Relaxed surfaces of CoTi2O5 (Cmcm)

Miller indices refer to the conventional cell with roughly a = 3.7 Å, b = 9.7 Å, c = 10.1 Å. A slab's termination, or an adsorbate's site, needn't be the most stable one. Unless it was free, the lattice is the bulk crystal's, which may come from another functional.

A (023) slab with H2O added as an adsorbate (12 Co, 2 H, 61 O and 24 Ti atoms), relaxed in r2SCAN with the first 58 atoms held:
99
Lattice="7.4389 0 0 1.8604 17.6938 0 0 0 22.6015" pbc="T T F"
O 1.859 6.641 6.102
O 5.579 6.641 6.102
O 3.72 0.892 6.536
O 7.439 0.892 6.536
O 1.86 3.606 6.622
O 5.579 3.606 6.621
O 3.719 8.847 6.841
O 7.439 8.847 6.841
Co 3.719 2.807 6.903
Co 7.439 2.807 6.903
O 1.861 14.755 6.941
O 5.58 14.756 6.941
Ti 1.86 8.17 7.096
Ti 5.579 8.17 7.096
O 3.72 16.501 7.284
O 7.44 16.501 7.284
Ti 1.861 17.07 7.301
Ti 5.58 17.069 7.301
Ti 1.86 5.289 7.361
Ti 5.579 5.289 7.361
Ti 3.72 14.424 7.443
Ti 7.44 14.424 7.443
Co 3.719 10.627 7.765
Co 7.439 10.627 7.765
O 3.72 12.634 7.843
O 7.439 12.634 7.843
O 3.719 5.089 7.85
O 7.439 5.089 7.85
O 1.86 10.076 8.305
O 5.579 10.076 8.305
O 1.86 7.167 8.526
O 5.58 7.167 8.526
O 3.719 2.578 8.869
O 7.439 2.578 8.869
O 1.861 17.383 9.167
O 5.58 17.382 9.167
O 3.72 14.716 9.268
O 7.439 14.716 9.268
O 1.86 4.719 9.536
O 5.579 4.719 9.536
Ti 3.719 4.272 9.74
Ti 7.439 4.272 9.74
Co 3.721 16.689 9.703
Co 7.44 16.689 9.703
Ti 3.72 12.972 9.948
Ti 7.439 12.972 9.948
O 3.72 10.892 10.022
O 7.439 10.892 10.022
O 1.86 12.531 10.079
O 5.58 12.531 10.079
Ti 1.86 10.452 10.153
Ti 5.58 10.452 10.153
Ti 3.72 1.458 10.361
Ti 7.439 1.458 10.361
Co 1.859 6.735 10.399
Co 5.579 6.735 10.399
O 1.86 1.011 10.566
O 5.579 1.011 10.566
O 1.862 8.71 10.835
O 5.578 8.711 10.836
O 3.719 6.042 10.936
O 7.439 6.051 10.917
O 3.719 3.147 11.236
O 7.439 3.151 11.241
O 3.678 16.24 11.572
O 7.481 16.239 11.571
O 3.718 13.347 11.798
O 7.442 13.346 11.798
O 3.72 0.547 12.189
O 7.439 0.679 12.28
O 1.862 10.794 12.258
O 5.577 10.795 12.257
Co 1.861 12.791 12.339
Co 5.58 12.797 12.334
Ti 1.874 0.423 12.717
Ti 5.566 0.424 12.718
Ti 1.859 9.004 12.661
Ti 5.58 9.006 12.661
Ti 3.72 6.376 12.798
Ti 7.439 6.37 12.784
O 1.861 6.938 12.811
O 5.578 6.938 12.812
Ti 3.713 15.242 13.004
Ti 7.447 15.242 13.004
Co 3.72 2.968 13.201
O 3.72 8.676 13.169
O 7.439 8.686 13.165
Co 7.438 2.901 13.254
O 1.86 14.561 13.283
O 5.58 14.579 13.254
O 1.953 2.082 13.487
O 5.486 2.083 13.488
O 7.44 4.856 13.527
O 3.72 4.868 13.581
O 3.719 16.775 13.996
O 7.441 16.775 13.996
O 7.445 2.57 15.376
H 0.788 2.014 15.486
H 6.675 2 15.497

A (023) slab with H2O added as an adsorbate (12 Co, 2 H, 61 O and 24 Ti atoms), relaxed in r2SCAN with the first 58 atoms held:
99
Lattice="7.4389 0 0 1.8604 17.6938 0 0 0 22.6015" pbc="T T F"
O 1.859 6.641 6.102
O 5.579 6.641 6.102
O 3.72 0.892 6.536
O 7.439 0.892 6.536
O 1.86 3.606 6.622
O 5.579 3.606 6.621
O 3.719 8.847 6.841
O 7.439 8.847 6.841
Co 3.719 2.807 6.903
Co 7.439 2.807 6.903
O 1.861 14.755 6.941
O 5.58 14.756 6.941
Ti 1.86 8.17 7.096
Ti 5.579 8.17 7.096
O 3.72 16.501 7.284
O 7.44 16.501 7.284
Ti 1.861 17.07 7.301
Ti 5.58 17.069 7.301
Ti 1.86 5.289 7.361
Ti 5.579 5.289 7.361
Ti 3.72 14.424 7.443
Ti 7.44 14.424 7.443
Co 3.719 10.627 7.765
Co 7.439 10.627 7.765
O 3.72 12.634 7.843
O 7.439 12.634 7.843
O 3.719 5.089 7.85
O 7.439 5.089 7.85
O 1.86 10.076 8.305
O 5.579 10.076 8.305
O 1.86 7.167 8.526
O 5.58 7.167 8.526
O 3.719 2.578 8.869
O 7.439 2.578 8.869
O 1.861 17.383 9.167
O 5.58 17.382 9.167
O 3.72 14.716 9.268
O 7.439 14.716 9.268
O 1.86 4.719 9.536
O 5.579 4.719 9.536
Ti 3.719 4.272 9.74
Ti 7.439 4.272 9.74
Co 3.721 16.689 9.703
Co 7.44 16.689 9.703
Ti 3.72 12.972 9.948
Ti 7.439 12.972 9.948
O 3.72 10.892 10.022
O 7.439 10.892 10.022
O 1.86 12.531 10.079
O 5.58 12.531 10.079
Ti 1.86 10.452 10.153
Ti 5.58 10.452 10.153
Ti 3.72 1.458 10.361
Ti 7.439 1.458 10.361
Co 1.859 6.735 10.399
Co 5.579 6.735 10.399
O 1.86 1.011 10.566
O 5.579 1.011 10.566
O 1.861 8.705 10.806
O 3.725 6.036 10.929
O 7.433 6.036 10.929
O 5.579 8.728 10.864
O 3.719 3.15 11.233
O 7.439 3.15 11.233
O 3.719 16.258 11.576
O 7.439 16.258 11.576
O 3.72 13.357 11.798
O 7.439 13.357 11.798
O 3.719 0.64 12.254
O 7.439 0.641 12.254
O 1.86 10.789 12.253
O 5.58 10.809 12.268
Co 1.86 12.799 12.322
Co 5.58 12.807 12.332
Ti 1.861 8.987 12.627
Ti 1.86 0.447 12.742
Ti 5.579 0.445 12.742
Ti 5.581 9.03 12.734
Ti 3.724 6.36 12.79
Ti 7.433 6.36 12.789
O 1.859 6.901 12.784
O 5.579 6.945 12.817
Ti 3.719 15.256 13.004
Ti 7.441 15.255 13.004
Co 3.72 2.934 13.198
Co 7.437 2.934 13.198
O 3.682 8.658 13.154
O 7.476 8.657 13.152
O 1.86 14.574 13.269
O 5.58 14.578 13.273
O 1.86 2.128 13.483
O 5.579 2.126 13.484
O 3.73 4.848 13.569
O 7.428 4.848 13.569
O 3.718 16.785 14.001
O 7.441 16.784 14.001
O 5.574 9.38 14.931
H 4.782 9.784 15.299
H 6.345 9.807 15.314

A (023) slab with NH3 added as an adsorbate (12 Co, 3 H, 1 N, 60 O and 24 Ti atoms), relaxed in r2SCAN with the first 58 atoms held:
100
Lattice="7.4389 0 0 1.8604 17.6938 0 0 0 22.6015" pbc="T T F"
O 1.859 6.641 6.102
O 5.579 6.641 6.102
O 3.72 0.892 6.536
O 7.439 0.892 6.536
O 1.86 3.606 6.622
O 5.579 3.606 6.621
O 3.719 8.847 6.841
O 7.439 8.847 6.841
Co 3.719 2.807 6.903
Co 7.439 2.807 6.903
O 1.861 14.755 6.941
O 5.58 14.756 6.941
Ti 1.86 8.17 7.096
Ti 5.579 8.17 7.096
O 3.72 16.501 7.284
O 7.44 16.501 7.284
Ti 1.861 17.07 7.301
Ti 5.58 17.069 7.301
Ti 1.86 5.289 7.361
Ti 5.579 5.289 7.361
Ti 3.72 14.424 7.443
Ti 7.44 14.424 7.443
Co 3.719 10.627 7.765
Co 7.439 10.627 7.765
O 3.72 12.634 7.843
O 7.439 12.634 7.843
O 3.719 5.089 7.85
O 7.439 5.089 7.85
O 1.86 10.076 8.305
O 5.579 10.076 8.305
O 1.86 7.167 8.526
O 5.58 7.167 8.526
O 3.719 2.578 8.869
O 7.439 2.578 8.869
O 1.861 17.383 9.167
O 5.58 17.382 9.167
O 3.72 14.716 9.268
O 7.439 14.716 9.268
O 1.86 4.719 9.536
O 5.579 4.719 9.536
Ti 3.719 4.272 9.74
Ti 7.439 4.272 9.74
Co 3.721 16.689 9.703
Co 7.44 16.689 9.703
Ti 3.72 12.972 9.948
Ti 7.439 12.972 9.948
O 3.72 10.892 10.022
O 7.439 10.892 10.022
O 1.86 12.531 10.079
O 5.58 12.531 10.079
Ti 1.86 10.452 10.153
Ti 5.58 10.452 10.153
Ti 3.72 1.458 10.361
Ti 7.439 1.458 10.361
Co 1.859 6.735 10.399
Co 5.579 6.735 10.399
O 1.86 1.011 10.566
O 5.579 1.011 10.566
O 1.862 8.704 10.8
O 3.733 6.034 10.927
O 7.426 6.036 10.927
O 5.58 8.733 10.865
O 3.718 3.151 11.233
O 7.44 3.151 11.234
O 3.72 16.26 11.576
O 7.438 16.26 11.576
O 3.719 13.359 11.799
O 7.44 13.359 11.798
O 3.719 0.645 12.256
O 7.439 0.641 12.252
O 1.859 10.786 12.253
O 5.578 10.818 12.285
Co 1.86 12.798 12.321
Co 5.579 12.813 12.333
Ti 1.859 8.981 12.622
Ti 1.859 0.45 12.742
Ti 5.58 0.449 12.742
Ti 3.727 6.36 12.784
Ti 7.433 6.366 12.785
O 1.862 6.889 12.769
Ti 5.575 9.045 12.755
O 5.579 6.953 12.854
Ti 3.718 15.258 13.005
Ti 7.441 15.258 13.005
O 3.675 8.639 13.147
O 7.486 8.634 13.148
Co 3.72 2.937 13.198
Co 7.438 2.944 13.2
O 1.86 14.575 13.269
O 5.58 14.582 13.275
O 1.857 2.132 13.484
O 5.582 2.13 13.485
O 3.733 4.851 13.576
O 7.428 4.857 13.578
O 3.717 16.788 14.001
O 7.443 16.787 14.001
N 5.587 9.496 14.985
H 4.776 10.032 15.269
H 6.424 9.999 15.254
H 5.575 8.625 15.505

A (023) slab with NH3 added as an adsorbate (12 Co, 3 H, 1 N, 60 O and 24 Ti atoms), relaxed in r2SCAN with the first 58 atoms held:
100
Lattice="7.4389 0 0 1.8604 17.6938 0 0 0 22.6015" pbc="T T F"
O 1.859 6.641 6.102
O 5.579 6.641 6.102
O 3.72 0.892 6.536
O 7.439 0.892 6.536
O 1.86 3.606 6.622
O 5.579 3.606 6.621
O 3.719 8.847 6.841
O 7.439 8.847 6.841
Co 3.719 2.807 6.903
Co 7.439 2.807 6.903
O 1.861 14.755 6.941
O 5.58 14.756 6.941
Ti 1.86 8.17 7.096
Ti 5.579 8.17 7.096
O 3.72 16.501 7.284
O 7.44 16.501 7.284
Ti 1.861 17.07 7.301
Ti 5.58 17.069 7.301
Ti 1.86 5.289 7.361
Ti 5.579 5.289 7.361
Ti 3.72 14.424 7.443
Ti 7.44 14.424 7.443
Co 3.719 10.627 7.765
Co 7.439 10.627 7.765
O 3.72 12.634 7.843
O 7.439 12.634 7.843
O 3.719 5.089 7.85
O 7.439 5.089 7.85
O 1.86 10.076 8.305
O 5.579 10.076 8.305
O 1.86 7.167 8.526
O 5.58 7.167 8.526
O 3.719 2.578 8.869
O 7.439 2.578 8.869
O 1.861 17.383 9.167
O 5.58 17.382 9.167
O 3.72 14.716 9.268
O 7.439 14.716 9.268
O 1.86 4.719 9.536
O 5.579 4.719 9.536
Ti 3.719 4.272 9.74
Ti 7.439 4.272 9.74
Co 3.721 16.689 9.703
Co 7.44 16.689 9.703
Ti 3.72 12.972 9.948
Ti 7.439 12.972 9.948
O 3.72 10.892 10.022
O 7.439 10.892 10.022
O 1.86 12.531 10.079
O 5.58 12.531 10.079
Ti 1.86 10.452 10.153
Ti 5.58 10.452 10.153
Ti 3.72 1.458 10.361
Ti 7.439 1.458 10.361
Co 1.859 6.735 10.399
Co 5.579 6.735 10.399
O 1.86 1.011 10.566
O 5.579 1.011 10.566
O 1.859 8.71 10.837
O 5.581 8.711 10.837
O 3.719 6.044 10.942
O 7.439 6.051 10.919
O 3.719 3.15 11.234
O 7.439 3.154 11.244
O 3.664 16.235 11.57
O 7.495 16.235 11.57
O 3.717 13.342 11.797
O 7.442 13.341 11.798
O 3.719 0.512 12.163
O 7.439 0.694 12.287
O 1.863 10.793 12.261
O 5.576 10.795 12.26
Co 1.861 12.794 12.34
Co 5.579 12.801 12.333
Ti 1.879 0.426 12.711
Ti 5.56 0.425 12.71
Ti 1.857 9.006 12.661
Ti 5.582 9.008 12.661
Ti 3.719 6.388 12.799
Ti 7.438 6.372 12.783
O 1.858 6.94 12.814
O 5.58 6.94 12.813
Ti 3.71 15.246 13.007
Ti 7.449 15.246 13.007
Co 3.72 2.997 13.195
O 3.719 8.668 13.172
O 7.439 8.686 13.171
Co 7.438 2.871 13.275
O 1.86 14.557 13.291
O 5.58 14.578 13.252
O 1.991 2.084 13.458
O 5.448 2.083 13.457
O 3.72 4.891 13.611
O 7.438 4.87 13.555
O 3.726 16.774 13.997
O 7.434 16.775 13.997
N 7.437 2.645 15.365
H 6.65 2.085 15.669
H 0.858 2.208 15.675
H 7.366 3.563 15.788

A (023) slab (12 Co, 60 O and 24 Ti atoms), relaxed in r2SCAN with the first 58 atoms held:
96
Lattice="7.4389 0 0 1.8604 17.6938 0 0 0 22.6015" pbc="T T F"
O 1.859 6.641 6.102
O 5.579 6.641 6.102
O 3.72 0.892 6.536
O 7.439 0.892 6.536
O 1.86 3.606 6.622
O 5.579 3.606 6.621
O 3.719 8.847 6.841
O 7.439 8.847 6.841
Co 3.719 2.807 6.903
Co 7.439 2.807 6.903
O 1.861 14.755 6.941
O 5.58 14.756 6.941
Ti 1.86 8.17 7.096
Ti 5.579 8.17 7.096
O 3.72 16.501 7.284
O 7.44 16.501 7.284
Ti 1.861 17.07 7.301
Ti 5.58 17.069 7.301
Ti 1.86 5.289 7.361
Ti 5.579 5.289 7.361
Ti 3.72 14.424 7.443
Ti 7.44 14.424 7.443
Co 3.719 10.627 7.765
Co 7.439 10.627 7.765
O 3.72 12.634 7.843
O 7.439 12.634 7.843
O 3.719 5.089 7.85
O 7.439 5.089 7.85
O 1.86 10.076 8.305
O 5.579 10.076 8.305
O 1.86 7.167 8.526
O 5.58 7.167 8.526
O 3.719 2.578 8.869
O 7.439 2.578 8.869
O 1.861 17.383 9.167
O 5.58 17.382 9.167
O 3.72 14.716 9.268
O 7.439 14.716 9.268
O 1.86 4.719 9.536
O 5.579 4.719 9.536
Ti 3.719 4.272 9.74
Ti 7.439 4.272 9.74
Co 3.721 16.689 9.703
Co 7.44 16.689 9.703
Ti 3.72 12.972 9.948
Ti 7.439 12.972 9.948
O 3.72 10.892 10.022
O 7.439 10.892 10.022
O 1.86 12.531 10.079
O 5.58 12.531 10.079
Ti 1.86 10.452 10.153
Ti 5.58 10.452 10.153
Ti 3.72 1.458 10.361
Ti 7.439 1.458 10.361
Co 1.859 6.735 10.399
Co 5.579 6.735 10.399
O 1.86 1.011 10.566
O 5.579 1.011 10.566
O 1.86 8.708 10.834
O 5.579 8.708 10.834
O 3.719 6.041 10.934
O 7.438 6.041 10.934
O 3.719 3.152 11.232
O 7.44 3.152 11.232
O 3.721 16.258 11.575
O 7.438 16.258 11.575
O 3.72 13.35 11.796
O 7.439 13.35 11.796
O 3.719 0.643 12.252
O 7.439 0.642 12.252
O 1.859 10.791 12.257
O 5.58 10.791 12.257
Co 1.86 12.798 12.335
Co 5.58 12.798 12.336
Ti 1.859 0.443 12.741
Ti 5.579 0.443 12.741
Ti 1.859 9 12.659
Ti 5.579 9 12.659
Ti 3.719 6.355 12.799
Ti 7.438 6.355 12.799
O 1.86 6.923 12.814
O 5.579 6.925 12.815
Ti 3.72 15.255 13.006
Ti 7.439 15.255 13.005
Co 3.719 2.923 13.199
Co 7.438 2.925 13.199
O 3.719 8.671 13.161
O 7.439 8.67 13.161
O 1.86 14.578 13.26
O 5.58 14.578 13.261
O 1.859 2.125 13.481
O 5.579 2.125 13.481
O 3.722 4.838 13.564
O 7.437 4.84 13.565
O 3.72 16.784 13.999
O 7.44 16.784 13.999

A (023) slab (12 Co, 60 O and 24 Ti atoms), relaxed in HSE06+D4 with the first 58 atoms held:
96
Lattice="7.4389 0 0 1.8604 17.6938 0 0 0 22.6015" pbc="T T F"
O 1.859 6.641 6.102
O 5.579 6.641 6.102
O 3.72 0.892 6.536
O 7.439 0.892 6.536
O 1.86 3.606 6.622
O 5.579 3.606 6.621
O 3.719 8.847 6.841
O 7.439 8.847 6.841
Co 3.719 2.807 6.903
Co 7.439 2.807 6.903
O 1.861 14.755 6.941
O 5.58 14.756 6.941
Ti 1.86 8.17 7.096
Ti 5.579 8.17 7.096
O 3.72 16.501 7.284
O 7.44 16.501 7.284
Ti 1.861 17.07 7.301
Ti 5.58 17.069 7.301
Ti 1.86 5.289 7.361
Ti 5.579 5.289 7.361
Ti 3.72 14.424 7.443
Ti 7.44 14.424 7.443
Co 3.719 10.627 7.765
Co 7.439 10.627 7.765
O 3.72 12.634 7.843
O 7.439 12.634 7.843
O 3.719 5.089 7.85
O 7.439 5.089 7.85
O 1.86 10.076 8.305
O 5.579 10.076 8.305
O 1.86 7.167 8.526
O 5.58 7.167 8.526
O 3.719 2.578 8.869
O 7.439 2.578 8.869
O 1.861 17.383 9.167
O 5.58 17.382 9.167
O 3.72 14.716 9.268
O 7.439 14.716 9.268
O 1.86 4.719 9.536
O 5.579 4.719 9.536
Ti 3.719 4.272 9.74
Ti 7.439 4.272 9.74
Co 3.721 16.689 9.703
Co 7.44 16.689 9.703
Ti 3.72 12.972 9.948
Ti 7.439 12.972 9.948
O 3.72 10.892 10.022
O 7.439 10.892 10.022
O 1.86 12.531 10.079
O 5.58 12.531 10.079
Ti 1.86 10.452 10.153
Ti 5.58 10.452 10.153
Ti 3.72 1.458 10.361
Ti 7.439 1.458 10.361
Co 1.859 6.735 10.399
Co 5.579 6.735 10.399
O 1.86 1.011 10.566
O 5.579 1.011 10.566
O 1.86 8.727 10.827
O 5.58 8.727 10.827
O 3.719 6.013 10.946
O 7.439 6.013 10.946
O 3.72 3.146 11.21
O 7.439 3.146 11.21
O 3.722 16.258 11.586
O 7.442 16.258 11.586
O 3.719 13.353 11.767
O 7.439 13.353 11.767
O 3.72 0.648 12.224
O 7.439 0.648 12.224
O 1.86 10.767 12.247
O 5.579 10.767 12.247
Co 1.859 12.801 12.336
Co 5.579 12.801 12.336
Ti 1.86 8.991 12.636
Ti 5.579 8.991 12.636
Ti 1.86 0.447 12.711
Ti 5.579 0.447 12.712
Ti 3.719 6.356 12.787
Ti 7.439 6.357 12.787
O 1.86 6.928 12.786
O 5.579 6.928 12.786
Ti 3.721 15.276 13.003
Ti 7.44 15.276 13.003
O 3.719 8.66 13.126
O 7.439 8.659 13.126
Co 3.72 2.927 13.197
Co 7.439 2.928 13.198
O 1.86 14.6 13.25
O 5.579 14.6 13.25
O 1.86 2.094 13.477
O 5.58 2.094 13.477
O 3.719 4.875 13.575
O 7.439 4.875 13.575
O 3.718 16.799 13.972
O 7.437 16.799 13.972

A (023) slab with H2O added as an adsorbate (12 Co, 2 H, 61 O and 24 Ti atoms), relaxed in HSE06+D4 with the first 58 atoms held:
99
Lattice="7.4389 0 0 1.8604 17.6938 0 0 0 22.6015" pbc="T T F"
O 1.859 6.641 6.102
O 5.579 6.641 6.102
O 3.72 0.892 6.536
O 7.439 0.892 6.536
O 1.86 3.606 6.622
O 5.579 3.606 6.621
O 3.719 8.847 6.841
O 7.439 8.847 6.841
Co 3.719 2.807 6.903
Co 7.439 2.807 6.903
O 1.861 14.755 6.941
O 5.58 14.756 6.941
Ti 1.86 8.17 7.096
Ti 5.579 8.17 7.096
O 3.72 16.501 7.284
O 7.44 16.501 7.284
Ti 1.861 17.07 7.301
Ti 5.58 17.069 7.301
Ti 1.86 5.289 7.361
Ti 5.579 5.289 7.361
Ti 3.72 14.424 7.443
Ti 7.44 14.424 7.443
Co 3.719 10.627 7.765
Co 7.439 10.627 7.765
O 3.72 12.634 7.843
O 7.439 12.634 7.843
O 3.719 5.089 7.85
O 7.439 5.089 7.85
O 1.86 10.076 8.305
O 5.579 10.076 8.305
O 1.86 7.167 8.526
O 5.58 7.167 8.526
O 3.719 2.578 8.869
O 7.439 2.578 8.869
O 1.861 17.383 9.167
O 5.58 17.382 9.167
O 3.72 14.716 9.268
O 7.439 14.716 9.268
O 1.86 4.719 9.536
O 5.579 4.719 9.536
Ti 3.719 4.272 9.74
Ti 7.439 4.272 9.74
Co 3.721 16.689 9.703
Co 7.44 16.689 9.703
Ti 3.72 12.972 9.948
Ti 7.439 12.972 9.948
O 3.72 10.892 10.022
O 7.439 10.892 10.022
O 1.86 12.531 10.079
O 5.58 12.531 10.079
Ti 1.86 10.452 10.153
Ti 5.58 10.452 10.153
Ti 3.72 1.458 10.361
Ti 7.439 1.458 10.361
Co 1.859 6.735 10.399
Co 5.579 6.735 10.399
O 1.86 1.011 10.566
O 5.579 1.011 10.566
O 1.864 8.724 10.801
O 3.724 6.013 10.941
O 7.433 6.012 10.941
O 5.578 8.747 10.858
O 3.719 3.144 11.21
O 7.439 3.144 11.21
O 3.72 16.257 11.584
O 7.44 16.257 11.584
O 3.719 13.363 11.768
O 7.44 13.363 11.768
O 3.719 0.639 12.223
O 7.439 0.64 12.223
O 1.862 10.768 12.24
O 5.582 10.789 12.256
Co 1.861 12.802 12.322
Co 5.58 12.81 12.329
Ti 1.864 8.979 12.606
Ti 5.579 0.449 12.709
Ti 1.86 0.451 12.709
Ti 5.589 9.025 12.709
Ti 3.724 6.372 12.774
Ti 7.432 6.369 12.776
O 1.858 6.912 12.76
O 5.578 6.953 12.785
Ti 3.719 15.278 13.001
Ti 7.441 15.277 13
O 3.678 8.648 13.122
O 7.473 8.652 13.114
Co 3.72 2.948 13.193
Co 7.437 2.944 13.192
O 1.86 14.596 13.259
O 5.58 14.599 13.262
O 1.86 2.104 13.464
O 5.578 2.102 13.465
O 3.729 4.893 13.577
O 7.428 4.889 13.575
O 3.719 16.802 13.973
O 7.441 16.801 13.973
O 5.543 9.337 14.904
H 4.709 9.596 15.297
H 6.265 9.738 15.388

A (023) slab with H2O added as an adsorbate (12 Co, 2 H, 61 O and 24 Ti atoms), relaxed in HSE06+D4 with the first 58 atoms held:
99
Lattice="7.4389 0 0 1.8604 17.6938 0 0 0 22.6015" pbc="T T F"
O 1.859 6.641 6.102
O 5.579 6.641 6.102
O 3.72 0.892 6.536
O 7.439 0.892 6.536
O 1.86 3.606 6.622
O 5.579 3.606 6.621
O 3.719 8.847 6.841
O 7.439 8.847 6.841
Co 3.719 2.807 6.903
Co 7.439 2.807 6.903
O 1.861 14.755 6.941
O 5.58 14.756 6.941
Ti 1.86 8.17 7.096
Ti 5.579 8.17 7.096
O 3.72 16.501 7.284
O 7.44 16.501 7.284
Ti 1.861 17.07 7.301
Ti 5.58 17.069 7.301
Ti 1.86 5.289 7.361
Ti 5.579 5.289 7.361
Ti 3.72 14.424 7.443
Ti 7.44 14.424 7.443
Co 3.719 10.627 7.765
Co 7.439 10.627 7.765
O 3.72 12.634 7.843
O 7.439 12.634 7.843
O 3.719 5.089 7.85
O 7.439 5.089 7.85
O 1.86 10.076 8.305
O 5.579 10.076 8.305
O 1.86 7.167 8.526
O 5.58 7.167 8.526
O 3.719 2.578 8.869
O 7.439 2.578 8.869
O 1.861 17.383 9.167
O 5.58 17.382 9.167
O 3.72 14.716 9.268
O 7.439 14.716 9.268
O 1.86 4.719 9.536
O 5.579 4.719 9.536
Ti 3.719 4.272 9.74
Ti 7.439 4.272 9.74
Co 3.721 16.689 9.703
Co 7.44 16.689 9.703
Ti 3.72 12.972 9.948
Ti 7.439 12.972 9.948
O 3.72 10.892 10.022
O 7.439 10.892 10.022
O 1.86 12.531 10.079
O 5.58 12.531 10.079
Ti 1.86 10.452 10.153
Ti 5.58 10.452 10.153
Ti 3.72 1.458 10.361
Ti 7.439 1.458 10.361
Co 1.859 6.735 10.399
Co 5.579 6.735 10.399
O 1.86 1.011 10.566
O 5.579 1.011 10.566
O 1.859 8.729 10.827
O 5.58 8.73 10.828
O 3.719 6.019 10.948
O 7.439 6.025 10.93
O 3.719 3.14 11.211
O 7.439 3.145 11.217
O 3.684 16.239 11.579
O 7.476 16.238 11.579
O 3.718 13.353 11.768
O 7.441 13.351 11.768
O 3.72 0.549 12.159
O 7.439 0.668 12.243
O 1.863 10.772 12.243
O 5.576 10.773 12.243
Co 1.86 12.796 12.336
Co 5.579 12.801 12.333
Ti 1.858 8.996 12.636
Ti 5.581 8.997 12.636
Ti 1.874 0.424 12.679
Ti 5.565 0.425 12.679
Ti 3.72 6.384 12.784
Ti 7.439 6.373 12.773
O 1.86 6.945 12.781
O 5.579 6.945 12.781
Ti 3.713 15.264 13.001
Ti 7.446 15.264 13.001
O 3.719 8.664 13.13
O 7.439 8.68 13.128
Co 7.438 2.908 13.247
Co 3.719 2.974 13.193
O 5.58 14.599 13.244
O 1.86 14.585 13.268
O 1.947 2.053 13.461
O 5.492 2.054 13.461
O 7.439 4.894 13.544
O 3.72 4.907 13.586
O 3.718 16.791 13.968
O 7.441 16.791 13.968
O 7.443 2.494 15.368
H 0.78 1.929 15.456
H 6.673 1.924 15.467

A (023) slab with NH3 added as an adsorbate (12 Co, 3 H, 1 N, 60 O and 24 Ti atoms), relaxed in HSE06+D4 with the first 58 atoms held:
100
Lattice="7.4389 0 0 1.8604 17.6938 0 0 0 22.6015" pbc="T T F"
O 1.859 6.641 6.102
O 5.579 6.641 6.102
O 3.72 0.892 6.536
O 7.439 0.892 6.536
O 1.86 3.606 6.622
O 5.579 3.606 6.621
O 3.719 8.847 6.841
O 7.439 8.847 6.841
Co 3.719 2.807 6.903
Co 7.439 2.807 6.903
O 1.861 14.755 6.941
O 5.58 14.756 6.941
Ti 1.86 8.17 7.096
Ti 5.579 8.17 7.096
O 3.72 16.501 7.284
O 7.44 16.501 7.284
Ti 1.861 17.07 7.301
Ti 5.58 17.069 7.301
Ti 1.86 5.289 7.361
Ti 5.579 5.289 7.361
Ti 3.72 14.424 7.443
Ti 7.44 14.424 7.443
Co 3.719 10.627 7.765
Co 7.439 10.627 7.765
O 3.72 12.634 7.843
O 7.439 12.634 7.843
O 3.719 5.089 7.85
O 7.439 5.089 7.85
O 1.86 10.076 8.305
O 5.579 10.076 8.305
O 1.86 7.167 8.526
O 5.58 7.167 8.526
O 3.719 2.578 8.869
O 7.439 2.578 8.869
O 1.861 17.383 9.167
O 5.58 17.382 9.167
O 3.72 14.716 9.268
O 7.439 14.716 9.268
O 1.86 4.719 9.536
O 5.579 4.719 9.536
Ti 3.719 4.272 9.74
Ti 7.439 4.272 9.74
Co 3.721 16.689 9.703
Co 7.44 16.689 9.703
Ti 3.72 12.972 9.948
Ti 7.439 12.972 9.948
O 3.72 10.892 10.022
O 7.439 10.892 10.022
O 1.86 12.531 10.079
O 5.58 12.531 10.079
Ti 1.86 10.452 10.153
Ti 5.58 10.452 10.153
Ti 3.72 1.458 10.361
Ti 7.439 1.458 10.361
Co 1.859 6.735 10.399
Co 5.579 6.735 10.399
O 1.86 1.011 10.566
O 5.579 1.011 10.566
O 1.862 8.723 10.795
O 3.732 6.01 10.94
O 7.427 6.011 10.94
O 5.579 8.753 10.855
O 3.719 3.144 11.211
O 7.44 3.145 11.211
O 3.72 16.259 11.585
O 7.439 16.259 11.585
O 3.719 13.365 11.768
O 7.441 13.366 11.768
O 3.719 0.642 12.224
O 7.439 0.641 12.222
O 1.857 10.765 12.241
O 5.579 10.796 12.272
Co 1.86 12.802 12.321
Co 5.58 12.817 12.328
Ti 1.86 8.974 12.601
Ti 1.859 0.454 12.709
Ti 5.58 0.453 12.709
O 1.862 6.9 12.744
Ti 5.575 9.036 12.727
Ti 3.726 6.372 12.771
Ti 7.434 6.375 12.771
O 5.578 6.96 12.817
Ti 3.718 15.281 13.002
Ti 7.442 15.28 13.001
O 3.676 8.634 13.115
O 7.486 8.626 13.108
Co 3.721 2.951 13.193
Co 7.438 2.955 13.194
O 1.86 14.597 13.26
O 5.579 14.603 13.264
O 1.859 2.108 13.464
O 5.58 2.106 13.465
O 3.731 4.896 13.584
O 7.428 4.9 13.586
O 3.718 16.805 13.973
O 7.442 16.804 13.973
N 5.591 9.47 14.948
H 4.782 10.006 15.233
H 6.429 9.971 15.213
H 5.578 8.599 15.466
